Relaxed point defects in Ca2Ge7O16 (P-4b2)

Each is one defect in a periodic cell, named by the atoms that it adds and removes. Nearby atoms may have rearranged, and its site needn't be the most stable one. Unless it was free, the lattice is the bulk crystal's, which may come from another functional.

Mo in place of one Ca atom (Ca7Ge28MoO64, charge +4), loosely relaxed in HSE06:
100
Lattice="0 0 9.3027 11.3725 0 0 0 11.3725 0" pbc="T T T"
Ge 7.202 1.401 0.014
Ca 3.873 1.866 0.038
Ca 7.454 9.355 0.062
Ge 1.605 3.989 0.238
O 2.981 8.172 0.692
O 8.16 0.174 1.039
O 9.024 5.946 0.991
O 9.463 8.596 1.044
O 3.118 11.016 1.026
O 5.668 1.009 1.104
O 7.604 2.908 1.071
O 0.224 7.065 1.13
O 1.925 2.475 1.151
O 0.024 4.382 1.151
O 2.416 5.309 1.165
O 5.298 9.627 1.394
O 10.548 1.595 1.537
O 0.786 9.625 1.487
O 4.973 4.098 1.588
O 6.709 7.33 1.577
Ge 9.202 0.72 2.344
Ge 0.685 1.995 2.348
Ge 6.509 3.544 2.3
Ge 10.573 9.218 2.286
Ge 3.677 5.035 2.365
Ge 0.109 5.655 2.357
Ge 8.047 6.398 2.41
Ge 5.284 7.964 2.376
Ge 2.109 10.541 2.389
Ge 5.64 11.214 2.401
O 4.151 6.692 2.824
O 1.438 0.603 3.149
O 7.396 4.886 3.075
O 9.846 10.605 3.071
O 10.048 5.742 3.393
O 2.758 9.35 3.501
O 4.297 11.332 3.514
O 7.015 11.277 3.492
O 8.694 1.888 3.568
O 6.012 2.418 3.559
O 0.378 3.23 3.554
O 1.357 5.743 3.585
O 8.423 7.655 3.599
O 11.087 8.152 3.582
O 3.171 3.99 3.719
O 5.486 8.883 3.828
Ge 7.212 1.468 4.637
Ca 3.892 1.958 4.641
Ca 9.471 3.807 4.631
Ge 1.552 4.194 4.637
Ge 9.886 7.215 4.686
Ca 1.813 7.685 4.666
Ge 4.139 9.855 4.722
Ca 7.533 9.469 4.819
O 8.176 0.29 5.712
O 1.99 2.718 5.684
O 7.611 2.973 5.709
O 0.008 4.38 5.749
O 8.915 5.974 5.676
O 3.146 11.108 5.666
O 5.701 1.29 5.811
O 3.668 8.356 5.773
O 9.433 8.699 5.755
O 0.007 7.099 5.872
O 0.721 9.881 6.037
O 5.584 9.984 5.963
O 2.228 5.378 6.075
O 10.534 1.832 6.228
O 4.863 3.964 6.231
O 6.504 7.409 6.212
Ge 10.615 9.375 6.84
Ge 0.738 2.321 6.863
Ge 6.439 3.465 6.936
Ge 0.322 5.697 6.899
Ge 7.775 6.403 6.937
Ge 4.921 7.834 6.902
Ge 1.979 10.785 6.916
Ge 5.643 0.016 7.018
Ge 9.253 0.836 6.989
Ge 3.636 4.899 7.11
O 1.456 0.905 7.698
O 7.303 4.865 7.689
O 4.363 6.358 7.707
O 9.882 10.723 7.705
O 0.489 3.576 8.136
O 4.205 11.338 8.088
O 8.659 1.912 8.25
O 10.424 5.784 8.162
O 1.592 6.626 8.186
O 8.388 7.567 8.157
O 2.314 9.541 8.215
O 6.936 11.255 8.195
O 5.978 2.38 8.261
O 11.119 8.455 8.334
O 3.059 3.823 8.39
O 5.15 8.813 8.376
Ca 9.471 3.839 9.236
Ge 9.815 7.172 9.202
Ge 3.942 9.88 9.183
Mo 1.424 7.962 9.283

Mo in place of one Ca atom (Ca7Ge28MoO64, charge +3, atomic moments summing to 0.9 μB), loosely relaxed in HSE06:
100
Lattice="0 0 9.3027 11.3725 0 0 0 11.3725 0" pbc="T T T"
Ca 3.853 1.877 0.02
Ca 7.516 9.413 0.003
Ge 1.53 3.954 0.27
O 3.484 8.34 0.943
O 8.134 0.226 1.026
O 8.938 5.991 0.986
O 3.159 11.082 1.018
O 5.681 1.214 1.138
O 7.615 2.966 1.065
O 0.179 7.07 1.138
O 9.456 8.641 1.061
O 1.928 2.474 1.209
O 11.359 4.352 1.223
O 2.353 5.276 1.209
O 5.534 9.884 1.233
O 10.537 1.594 1.528
O 6.442 7.335 1.469
O 0.845 9.625 1.482
O 4.865 4.027 1.602
Ge 4.882 7.916 2.158
Ge 9.179 0.735 2.34
Ge 6.446 3.53 2.268
Ge 0.144 5.708 2.349
Ge 7.798 6.466 2.284
Ge 10.606 9.241 2.265
Ge 5.657 11.309 2.346
Ge 0.66 1.978 2.368
Ge 3.588 4.951 2.439
Ge 2.162 10.587 2.371
O 7.284 4.932 3.007
O 4.101 6.536 2.997
O 9.85 10.622 3.047
O 1.415 0.59 3.164
O 10.116 5.742 3.427
O 8.357 7.615 3.517
O 2.681 9.388 3.54
O 7.004 11.331 3.479
O 4.29 11.355 3.467
O 8.685 1.91 3.564
O 5.997 2.459 3.594
O 0.316 3.156 3.615
O 1.367 5.694 3.627
O 11.085 8.18 3.578
O 5.328 8.873 3.584
O 3.088 3.884 3.776
Ge 7.203 1.488 4.643
Ca 9.434 3.847 4.573
Ge 9.85 7.207 4.598
Ge 4.144 9.841 4.645
Ca 3.863 1.917 4.683
Ge 1.472 4.118 4.674
Ca 1.835 7.659 4.66
Ca 7.505 9.436 4.668
O 8.161 0.283 5.69
O 7.605 3.005 5.706
O 8.944 5.987 5.669
O 9.427 8.698 5.687
O 3.182 11.079 5.676
O 5.701 1.308 5.825
O 1.948 2.687 5.769
O 11.317 4.349 5.777
O 3.7 8.353 5.757
O 5.623 9.996 5.829
O -0.001 7.15 5.882
O 0.777 9.809 6.138
O 10.567 1.678 6.248
O 2.143 5.379 6.154
O 6.537 7.403 6.173
O 4.825 3.998 6.252
Ge 0.292 5.71 6.833
Ge 10.622 9.273 6.844
Ge 0.724 2.193 6.948
Ge 6.433 3.517 6.922
Ge 7.822 6.442 6.937
Ge 4.964 7.84 6.88
Ge 9.225 0.761 7.004
Ge 2.065 10.716 6.964
Ge 5.655 11.345 6.97
Ge 3.605 4.921 7.15
O 7.309 4.911 7.671
O 4.368 6.381 7.705
O 9.805 10.604 7.693
O 1.524 0.816 7.766
O 8.507 7.567 8.145
O 4.257 11.327 8.086
O 8.674 1.912 8.231
O 10.558 5.761 8.218
O 6.953 11.321 8.155
O 5.979 2.474 8.267
O 0.396 3.366 8.255
O 1.755 6.747 8.295
O 5.298 8.883 8.263
O 2.471 9.496 8.278
O 2.975 3.844 8.398
O 11.153 8.41 8.388
Ca 9.486 3.836 9.248
Ge 7.19 1.467 9.295
Ge 9.909 7.181 9.281
Mo 1.54 8.077 9.281
Ge 4.123 9.883 9.273

Mo in place of one Ca atom (Ca7Ge28MoO64, charge +2, atomic moments summing to 1.9 μB), relaxed in HSE06:
100
Lattice="0 0 9.3027 11.3725 0 0 0 11.3725 0" pbc="T T T"
Ge 1.542 4.209 0.002
Ca 7.517 9.439 0.044
O 2.48 5.581 0.971
O 3.554 8.184 0.979
O 9.508 8.703 1.049
O 3.158 11.011 0.994
O 8.133 0.269 1.059
O 5.629 1.197 1.105
O 1.961 2.757 1.093
O 7.557 2.986 1.055
O 0.039 4.433 1.133
O 8.993 6.039 1.085
O 0.209 7.064 1.117
O 5.519 9.854 1.258
O 6.467 7.3 1.526
O 10.578 1.652 1.555
O 4.873 4.155 1.561
O 0.78 9.828 1.563
Ge 4.926 7.872 2.233
Ge 0.748 2.173 2.271
Ge 6.403 3.573 2.27
Ge 0.058 5.715 2.344
Ge 10.634 9.296 2.289
Ge 5.649 11.31 2.332
Ge 9.22 0.772 2.355
Ge 3.525 5.019 2.378
Ge 7.826 6.463 2.359
Ge 2.145 10.641 2.393
O 7.305 4.916 3.044
O 1.618 0.824 3.06
O 4.108 6.522 3.082
O 9.786 10.631 3.092
O 1.428 5.693 3.445
O 10.104 5.724 3.49
O 2.675 9.395 3.532
O 4.289 11.326 3.453
O 6.978 11.342 3.491
O 8.684 1.924 3.582
O 5.975 2.457 3.568
O 0.318 3.258 3.591
O 3.034 3.79 3.562
O 8.362 7.637 3.571
O 11.08 8.156 3.558
O 5.359 8.853 3.631
Ge 7.186 1.495 4.646
Ca 3.804 1.87 4.598
Ca 9.5 3.808 4.649
Ge 9.864 7.233 4.638
Ca 1.893 7.577 4.648
Ge 4.141 9.826 4.647
Ge 1.55 4.177 4.656
Ca 7.555 9.484 4.698
O 8.149 0.285 5.724
O 1.953 2.674 5.723
O 7.615 2.993 5.71
O 2.473 5.393 5.735
O 8.947 6.001 5.704
O 9.477 8.718 5.733
O 3.168 11.045 5.663
O 5.661 1.288 5.801
O 0.042 4.417 5.806
O 3.709 8.36 5.762
O 5.64 9.972 5.843
O 0.008 7.113 5.851
O 4.945 4.089 6.197
O 6.515 7.306 6.231
O 0.837 9.792 6.211
O 10.604 1.619 6.251
Ge 0.78 2.138 6.936
Ge 6.461 3.529 6.936
Ge 4.958 7.831 6.899
Ge 10.707 9.208 6.917
Ge 9.262 0.713 7.023
Ge 3.615 4.944 7.002
Ge 0.032 5.743 6.953
Ge 7.86 6.432 7.022
Ge 5.627 11.334 6.962
Ge 2.186 10.61 7.061
O 7.335 4.89 7.736
O 4.153 6.46 7.726
O 9.846 10.557 7.733
O 1.616 0.778 7.769
O 4.171 11.204 8.036
O 8.674 1.868 8.238
O 5.958 2.442 8.234
O 0.357 3.306 8.21
O 3.02 3.821 8.245
O 10.123 5.721 8.163
O 1.381 5.895 8.179
O 8.445 7.643 8.202
O 6.887 11.312 8.188
O 11.268 8.163 8.324
O 5.326 8.842 8.3
O 2.498 9.24 8.315
Ge 7.161 1.471 9.298
Ca 3.757 1.83 9.251
Ca 9.481 3.788 9.3
Ge 9.896 7.223 9.293
Mo 1.816 7.503 9.301
Ge 4.088 9.773 9.298

Mo in place of one Ca atom (Ca7Ge28MoO64, charge +1, atomic moments summing to 2.8 μB), loosely relaxed in HSE06:
100
Lattice="0 0 9.3027 11.3725 0 0 0 11.3725 0" pbc="T T T"
Ge 7.206 1.472 0
Ca 9.549 3.762 0.031
Ge 1.607 4.29 0.046
Ge 9.772 7.144 0.005
Ca 7.48 9.431 0.044
Mo 1.475 7.954 0.065
O 3.569 8.304 1.025
O 3.151 11.065 1
O 8.174 0.259 1.05
O 5.693 1.256 1.148
O 1.973 2.722 1.072
O 7.637 2.971 1.074
O 2.508 5.432 1.143
O 8.851 5.962 1.063
O 9.398 8.654 1.077
O 0.061 4.394 1.186
O 0.004 7.034 1.183
O 5.563 9.955 1.22
O 10.565 1.73 1.496
O 6.428 7.328 1.547
O 0.839 9.597 1.452
O 4.918 4.038 1.579
Ge 0.745 2.207 2.237
Ge 4.859 7.858 2.231
Ge 10.614 9.185 2.246
Ge 9.284 0.772 2.316
Ge 6.461 3.514 2.281
Ge 2.112 10.619 2.338
Ge 3.612 4.939 2.41
Ge 0.067 5.687 2.379
Ge 7.759 6.444 2.371
Ge 5.664 11.338 2.351
O 1.435 0.73 2.992
O 9.959 10.651 2.991
O 7.248 4.906 3.086
O 4.176 6.461 3.108
O 4.293 0.011 3.47
O 10.072 5.701 3.493
O 7.006 11.31 3.5
O 8.745 1.888 3.579
O 6.033 2.422 3.595
O 0.349 3.242 3.614
O 3.065 3.787 3.639
O 1.37 5.727 3.553
O 8.343 7.617 3.563
O 11.06 8.17 3.612
O 5.295 8.896 3.598
O 2.608 9.449 3.562
Ge 7.25 1.458 4.644
Ge 4.104 9.876 4.639
Ca 3.876 1.93 4.695
Ca 9.553 3.786 4.687
Ge 1.561 4.205 4.685
Ge 9.835 7.192 4.651
Ca 1.83 7.621 4.714
Ca 7.473 9.414 4.711
O 8.207 0.259 5.706
O 1.969 2.698 5.745
O 7.664 2.967 5.712
O 8.885 5.978 5.685
O 3.691 8.391 5.746
O 9.412 8.7 5.72
O 3.152 11.101 5.676
O 5.737 1.302 5.833
O 0.062 4.443 5.843
O 2.474 5.424 5.785
O 5.603 10.015 5.84
O 11.325 7.113 5.918
O 4.899 3.973 6.165
O 6.521 7.41 6.153
O 0.807 9.763 6.221
O 10.606 1.688 6.265
Ge 6.452 3.482 6.894
Ge 4.954 7.876 6.873
Ge 10.641 9.201 6.886
Ge 9.28 0.739 7.017
Ge 0.784 2.21 6.959
Ge 3.654 4.95 7.002
Ge 0.106 5.741 7.045
Ge 7.782 6.436 6.974
Ge 2.133 10.663 7.038
Ge 5.651 11.351 6.997
O 7.224 4.908 7.668
O 4.352 6.408 7.667
O 9.864 10.589 7.715
O 1.562 0.808 7.772
O 4.244 11.317 8.09
O 8.705 1.889 8.237
O 0.4 3.385 8.23
O 10.099 5.693 8.166
O 8.343 7.596 8.207
O 6.961 11.322 8.172
O 6.001 2.45 8.253
O 3.063 3.856 8.262
O 1.395 5.981 8.281
O 11.061 8.213 8.347
O 5.333 8.889 8.271
O 2.568 9.39 8.253
Ca 3.823 1.904 9.301
Ge 4.109 9.822 9.299

Mo in place of one Ca atom (Ca7Ge28MoO64, charge -1, atomic moments summing to 0.9 μB), loosely relaxed in HSE06:
100
Lattice="0 0 9.3027 11.3725 0 0 0 11.3725 0" pbc="T T T"
Ge 7.256 1.433 0.013
Mo 1.404 8.143 0.022
Ca 3.917 2 0.073
Ca 9.62 3.746 0.052
Ge 1.649 4.311 0.07
Ca 7.319 9.267 0.155
O 2.921 8.863 1.028
O 3.121 11.321 0.966
O 8.213 0.222 1.051
O 1.965 2.704 1.051
O 7.71 2.942 1.073
O 9.012 5.888 1.092
O 0.022 7.085 1.14
O 9.349 8.619 1.078
O 5.776 1.301 1.201
O 0.109 4.447 1.164
O 2.632 5.397 1.158
O 5.462 10.046 1.153
O 0.636 9.712 1.369
O 10.586 1.697 1.512
O 4.973 3.955 1.568
O 6.67 7.349 1.618
Ge 0.81 2.086 2.245
Ge 4.854 7.669 2.208
Ge 2.145 10.472 2.18
Ge 9.3 0.746 2.327
Ge 6.524 3.473 2.279
Ge 0.082 5.745 2.34
Ge 10.54 9.178 2.26
Ge 5.659 11.324 2.349
Ge 7.893 6.389 2.392
Ge 3.707 4.895 2.466
O 1.424 0.586 2.951
O 7.387 4.825 3.079
O 9.863 10.607 3.061
O 4.427 6.175 3.399
O 4.32 0.018 3.48
O 1.396 5.691 3.511
O 10.128 5.67 3.506
O 7.016 11.296 3.492
O 8.753 1.874 3.577
O 6.064 2.435 3.632
O 0.366 3.163 3.592
O 3.042 3.665 3.578
O 8.432 7.57 3.612
O 11.078 8.144 3.586
O 5.35 8.887 3.631
O 2.572 9.47 3.591
Ge 7.261 1.43 4.639
Ge 1.58 4.157 4.624
Ge 4.124 9.84 4.591
Ca 3.899 1.89 4.716
Ca 9.573 3.754 4.665
Ge 9.885 7.158 4.68
Ca 1.877 7.579 4.657
Ca 7.421 9.346 4.672
O 3.184 11.111 5.642
O 8.224 0.236 5.696
O 1.987 2.679 5.72
O 7.699 2.933 5.729
O 2.493 5.377 5.734
O 8.893 5.941 5.697
O 3.672 8.382 5.732
O 9.385 8.658 5.733
O 5.777 1.272 5.839
O 0.094 4.373 5.845
O 0 7.032 5.86
O 5.606 9.973 5.911
O 0.698 9.79 6.063
O 10.551 1.782 6.204
O 4.91 3.918 6.17
O 6.515 7.423 6.19
Ge 0.742 2.287 6.906
Ge 6.471 3.45 6.892
Ge 4.927 7.906 6.878
Ge 10.584 9.264 6.858
Ge 2.006 10.712 6.864
Ge 9.281 0.784 6.988
Ge 3.663 4.935 6.967
Ge 0.133 5.701 7.038
Ge 7.77 6.411 6.964
Ge 5.695 11.336 7.025
O 1.425 0.812 7.649
O 4.363 6.389 7.623
O 7.205 4.889 7.662
O 9.921 10.676 7.701
O 4.302 0.072 8.099
O 10.102 5.676 8.13
O 2.49 9.539 8.1
O 8.733 1.899 8.242
O 0.413 3.401 8.239
O 3.068 3.85 8.236
O 8.289 7.531 8.241
O 7.025 11.277 8.185
O 6.054 2.423 8.262
O 1.41 5.977 8.261
O 10.96 8.218 8.256
O 5.173 8.874 8.335
Ge 9.772 7.131 9.283
Ge 3.979 9.988 9.263

Mo in place of one Ca atom (Ca7Ge28MoO64, atomic moments summing to 3.5 μB), relaxed in HSE06:
100
Lattice="0 0 9.3027 11.3725 0 0 0 11.3725 0" pbc="T T T"
Ca 9.552 3.761 0.023
Ge 1.607 4.281 0.037
Ge 9.778 7.14 0.001
Ca 7.496 9.433 0.029
Mo 1.489 7.963 0.056
O 8.175 0.259 1.039
O 3.586 8.297 1.02
O 3.165 11.063 0.992
O 5.693 1.26 1.14
O 1.977 2.71 1.065
O 7.637 2.97 1.064
O 2.513 5.416 1.139
O 8.862 5.943 1.055
O 9.394 8.643 1.08
O 0.061 4.386 1.181
O 0.011 7.034 1.181
O 5.584 9.951 1.202
O 0.842 9.609 1.433
O 10.567 1.722 1.482
O 6.432 7.297 1.526
O 4.926 4.041 1.568
Ge 0.748 2.195 2.232
Ge 4.871 7.834 2.226
Ge 10.621 9.194 2.242
Ge 9.284 0.77 2.311
Ge 6.464 3.511 2.277
Ge 2.122 10.615 2.334
Ge 5.664 11.332 2.334
Ge 3.616 4.929 2.408
Ge 0.076 5.685 2.367
Ge 7.768 6.429 2.363
O 1.452 0.733 3.001
O 9.946 10.652 3.005
O 7.264 4.89 3.091
O 4.184 6.446 3.12
O 4.29 0 3.45
O 1.379 5.718 3.545
O 10.079 5.692 3.481
O 7.001 11.311 3.492
O 8.733 1.898 3.564
O 6.022 2.418 3.588
O 0.347 3.233 3.608
O 3.067 3.771 3.633
O 8.344 7.606 3.558
O 11.066 8.168 3.608
O 5.315 8.888 3.583
O 2.621 9.431 3.553
Ge 7.244 1.457 4.635
Ge 9.841 7.185 4.643
Ge 4.117 9.858 4.629
Ca 3.868 1.909 4.68
Ca 9.549 3.786 4.676
Ge 1.561 4.196 4.679
Ca 1.83 7.615 4.708
Ca 7.484 9.411 4.689
O 8.205 0.256 5.692
O 1.972 2.688 5.74
O 7.661 2.964 5.705
O 8.891 5.962 5.676
O 3.703 8.371 5.735
O 9.405 8.689 5.718
O 3.166 11.09 5.666
O 5.73 1.296 5.824
O 0.061 4.426 5.832
O 2.48 5.416 5.775
O 5.618 10.004 5.825
O 11.332 7.104 5.911
O 4.904 3.976 6.149
O 6.523 7.385 6.135
O 10.606 1.673 6.243
O 0.802 9.77 6.199
Ge 6.451 3.484 6.889
Ge 4.963 7.851 6.87
Ge 10.64 9.202 6.88
Ge 9.278 0.734 7.01
Ge 0.779 2.197 6.951
Ge 3.653 4.939 6.999
Ge 0.108 5.729 7.035
Ge 7.792 6.425 6.968
Ge 2.133 10.66 7.023
Ge 5.659 11.34 6.983
O 7.233 4.898 7.673
O 4.353 6.393 7.675
O 9.857 10.585 7.72
O 1.573 0.805 7.771
O 4.258 11.311 8.08
O 8.701 1.897 8.222
O 5.994 2.445 8.243
O 0.394 3.37 8.224
O 10.097 5.688 8.156
O 8.344 7.59 8.2
O 2.586 9.387 8.232
O 6.974 11.322 8.155
O 3.07 3.838 8.256
O 1.398 5.958 8.267
O 11.066 8.208 8.339
O 5.35 8.88 8.256
Ge 7.206 1.472 9.292
Ca 3.817 1.883 9.286
Ge 4.122 9.813 9.29

V in place of one Ca atom (Ca7Ge28O64V, charge +3), loosely relaxed in r2SCAN:
100
Lattice="0 0 9.3027 11.3725 0 0 0 11.3725 0" pbc="T T T"
Ge 7.127 1.494 0.027
Ca 3.699 1.81 0.003
Ge 1.472 4.217 0.01
Ca 7.513 9.493 0.029
Ge 4.118 9.749 0.028
Ca 9.526 3.773 0.084
V 2.332 7.156 0.075
O 2.758 5.582 0.905
O 9.548 8.689 0.888
O 0.965 7.338 1.033
O 3.692 8.075 1.028
O 3.182 10.976 1.039
O 8.138 0.282 1.058
O 5.6 1.209 1.138
O 7.552 2.996 1.085
O 0.087 4.807 1.093
O 9.105 6.097 1.085
O 1.914 2.855 1.19
O 5.549 9.836 1.288
O 6.504 7.238 1.526
O 10.585 1.658 1.621
O 0.694 10.095 1.568
O 4.865 4.165 1.653
Ge 10.616 9.323 2.156
Ge 6.406 3.57 2.32
Ge 5.014 7.806 2.319
Ge 5.634 11.307 2.349
Ge 9.2 0.76 2.389
Ge 0.753 2.164 2.374
Ge 0.088 6.06 2.379
Ge 7.878 6.431 2.356
Ge 2.145 10.664 2.438
Ge 3.524 4.99 2.528
O 1.716 0.875 3.145
O 7.376 4.893 3.072
O 9.687 10.532 3.073
O 4.137 6.51 3.209
O 11.106 7.91 3.189
O 1.542 5.671 3.333
O 10.134 5.668 3.502
O 8.389 7.651 3.531
O 2.664 9.379 3.54
O 4.283 11.309 3.488
O 6.976 11.366 3.494
O 8.686 1.923 3.618
O 5.948 2.467 3.619
O 0.287 3.255 3.674
O 3.016 3.739 3.672
O 5.386 8.851 3.682
Ge 9.853 7.186 4.601
Ca 2.012 7.501 4.61
Ge 7.164 1.509 4.668
Ca 3.742 1.821 4.658
Ca 9.526 3.791 4.714
Ge 1.508 4.16 4.737
Ca 7.573 9.519 4.661
Ge 4.137 9.833 4.683
O 9.554 8.773 5.548
O 0.05 7.074 5.646
O 8.116 0.289 5.733
O 7.594 2.999 5.741
O 2.482 5.423 5.731
O 8.883 6.015 5.679
O 3.157 11.033 5.713
O 1.928 2.673 5.827
O 3.665 8.388 5.807
O 5.634 1.321 5.851
O 0.053 4.462 5.904
O 5.649 9.964 5.874
O 6.301 7.149 6.123
O 4.902 4.129 6.242
O 10.595 1.596 6.285
O 0.832 9.831 6.278
Ge 7.679 6.354 6.919
Ge 4.893 7.837 6.945
Ge 10.637 9.294 6.865
Ge 9.204 0.753 7.047
Ge 0.762 2.083 7.031
Ge 6.403 3.481 6.962
Ge 3.556 4.946 7.048
Ge 0.024 5.896 6.966
Ge 5.604 11.339 6.986
Ge 2.223 10.556 7.158
O 9.719 10.555 7.741
O 7.254 4.86 7.762
O 3.963 6.525 7.837
O 1.636 0.745 7.868
O 10.057 5.662 8.108
O 8.165 7.605 8.11
O 10.991 8.003 8.053
O 4.149 11.18 8.069
O 1.412 5.902 8.188
O 6.868 11.339 8.211
O 8.63 1.923 8.255
O 5.881 2.44 8.29
O 0.29 3.223 8.33
O 2.963 3.805 8.285
O 5.371 8.816 8.331
O 2.584 9.128 8.381
Ge 9.661 7.225 9.042

V in place of one Ca atom (Ca7Ge28O64V, charge +1, atomic moments summing to 1.9 μB), loosely relaxed in r2SCAN:
100
Lattice="0 0 9.3027 11.3725 0 0 0 11.3725 0" pbc="T T T"
Ge 7.185 1.47 0.001
Ca 9.541 3.782 0.024
Ca 7.476 9.422 0.046
Ge 4.084 9.764 0.034
Ge 1.612 4.281 0.077
O 8.16 0.25 1.043
O 8.889 5.97 1.041
O 3.153 11.053 1.01
O 5.668 1.254 1.144
O 1.967 2.712 1.089
O 7.63 2.971 1.07
O 2.514 5.45 1.149
O 0.067 7.086 1.136
O 3.581 8.262 1.053
O 9.398 8.656 1.07
O 0.064 4.44 1.175
O 5.564 9.932 1.234
O 0.832 9.6 1.43
O 10.557 1.739 1.482
O 6.445 7.315 1.532
O 4.921 4.052 1.575
Ge 4.881 7.845 2.248
Ge 10.625 9.205 2.228
Ge 9.274 0.774 2.31
Ge 0.738 2.178 2.258
Ge 6.463 3.522 2.289
Ge 2.084 10.592 2.329
Ge 5.657 11.331 2.349
Ge 3.619 4.947 2.426
Ge 0.094 5.751 2.36
Ge 7.79 6.445 2.355
O 1.436 0.714 3.02
O 9.952 10.657 3.005
O 7.293 4.899 3.089
O 4.201 6.452 3.154
O 4.295 0.011 3.479
O 10.087 5.72 3.467
O 7.005 11.309 3.5
O 8.734 1.898 3.573
O 6.019 2.426 3.603
O 0.336 3.233 3.62
O 1.389 5.733 3.554
O 8.353 7.629 3.554
O 11.08 8.164 3.584
O 5.31 8.885 3.624
O 2.613 9.438 3.563
O 3.06 3.787 3.651
Ge 7.242 1.453 4.646
Ge 9.848 7.204 4.64
Ge 4.101 9.878 4.643
Ca 3.868 1.921 4.694
Ca 9.531 3.808 4.657
Ge 1.546 4.203 4.688
Ca 1.835 7.631 4.708
Ca 7.479 9.415 4.709
O 8.204 0.251 5.703
O 7.662 2.966 5.712
O 8.892 5.974 5.663
O 9.423 8.72 5.699
O 3.15 11.104 5.688
O 5.723 1.294 5.842
O 1.971 2.697 5.754
O 0.043 4.446 5.827
O 2.433 5.432 5.826
O 3.672 8.4 5.775
O 11.336 7.131 5.901
O 5.604 9.991 5.852
O 4.898 3.972 6.149
O 6.53 7.403 6.131
O 0.817 9.801 6.207
O 10.609 1.697 6.265
Ge 6.452 3.484 6.9
Ge 4.969 7.871 6.868
Ge 10.649 9.227 6.877
Ge 9.278 0.747 7.016
Ge 0.789 2.203 6.975
Ge 3.662 4.946 7.005
Ge 0.13 5.754 7.024
Ge 7.796 6.431 6.964
Ge 5.617 11.334 7.003
Ge 2.151 10.653 7.08
O 7.241 4.903 7.684
O 4.367 6.402 7.68
O 9.853 10.599 7.731
O 1.579 0.816 7.814
O 10.119 5.704 8.147
O 4.174 11.248 8.074
O 8.682 1.9 8.233
O 0.407 3.422 8.223
O 8.353 7.608 8.188
O 6.923 11.316 8.185
O 5.969 2.451 8.257
O 3.06 3.859 8.277
O 1.407 6.071 8.29
O 11.082 8.237 8.321
O 5.326 8.873 8.285
O 2.481 9.319 8.323
Ca 3.792 1.866 9.288
Ge 9.806 7.171 9.277
V 1.469 7.853 9.267

V in place of one Ca atom (Ca7Ge28O64V, charge -1, atomic moments summing to 3.4 μB), relaxed in r2SCAN:
100
Lattice="0 0 9.3027 11.3725 0 0 0 11.3725 0" pbc="T T T"
Ca 9.551 3.774 0.023
Ge 1.592 4.286 0.03
V 1.502 7.936 0.046
Ca 7.504 9.441 0.014
O 8.178 0.254 1.029
O 8.864 5.939 1.036
O 3.604 8.303 1.042
O 3.177 11.074 1.012
O 1.983 2.715 1.073
O 7.646 2.981 1.066
O 2.505 5.427 1.139
O 9.372 8.655 1.077
O 5.694 1.284 1.151
O 0.056 4.38 1.193
O 11.361 7.062 1.182
O 5.604 9.964 1.186
O 0.817 9.648 1.428
O 10.572 1.702 1.47
O 6.437 7.29 1.519
O 4.925 4.054 1.555
Ge 0.748 2.192 2.236
Ge 4.876 7.83 2.234
Ge 10.63 9.173 2.224
Ge 9.29 0.751 2.315
Ge 6.462 3.52 2.278
Ge 2.091 10.607 2.322
Ge 5.671 11.331 2.328
Ge 3.606 4.933 2.41
Ge 0.072 5.718 2.351
Ge 7.782 6.43 2.356
O 1.469 0.741 3.026
O 9.933 10.624 3.022
O 7.277 4.891 3.108
O 4.182 6.444 3.15
O 4.317 0.013 3.469
O 1.373 5.712 3.546
O 10.071 5.693 3.476
O 7.024 11.315 3.478
O 8.741 1.905 3.558
O 6.016 2.431 3.6
O 0.33 3.216 3.624
O 3.054 3.757 3.626
O 8.355 7.616 3.553
O 11.083 8.166 3.612
O 5.333 8.896 3.589
O 2.621 9.44 3.556
Ge 7.249 1.458 4.631
Ge 9.851 7.185 4.646
Ge 4.12 9.87 4.628
Ca 3.864 1.907 4.687
Ca 9.546 3.795 4.663
Ge 1.548 4.19 4.681
Ca 1.837 7.612 4.7
Ca 7.497 9.416 4.683
O 8.21 0.243 5.681
O 1.977 2.684 5.749
O 7.674 2.966 5.707
O 8.883 5.951 5.663
O 3.705 8.372 5.732
O 9.407 8.693 5.716
O 3.171 11.104 5.674
O 5.738 1.311 5.831
O 0.051 4.405 5.842
O 2.477 5.424 5.768
O 5.629 10.01 5.821
O 11.34 7.084 5.886
O 4.897 3.973 6.133
O 6.522 7.377 6.117
O 10.609 1.654 6.218
O 0.787 9.794 6.183
Ge 6.447 3.483 6.886
Ge 4.965 7.848 6.873
Ge 10.634 9.211 6.897
Ge 9.272 0.738 7.009
Ge 0.775 2.184 6.957
Ge 3.646 4.935 7.002
Ge 0.101 5.727 7.037
Ge 7.795 6.422 6.97
Ge 2.137 10.644 7.038
Ge 5.654 11.343 6.987
O 7.229 4.894 7.69
O 4.367 6.382 7.692
O 9.83 10.59 7.746
O 1.582 0.803 7.789
O 10.066 5.678 8.132
O 4.261 11.319 8.09
O 6.989 11.336 8.146
O 8.7 1.92 8.215
O 0.369 3.334 8.247
O 8.334 7.596 8.201
O 2.596 9.38 8.231
O 5.98 2.454 8.253
O 3.062 3.814 8.25
O 1.388 5.9 8.262
O 11.055 8.198 8.309
O 5.365 8.885 8.254
Ge 7.206 1.482 9.294
Ca 3.806 1.874 9.291
Ge 9.806 7.156 9.29
Ge 4.103 9.795 9.296
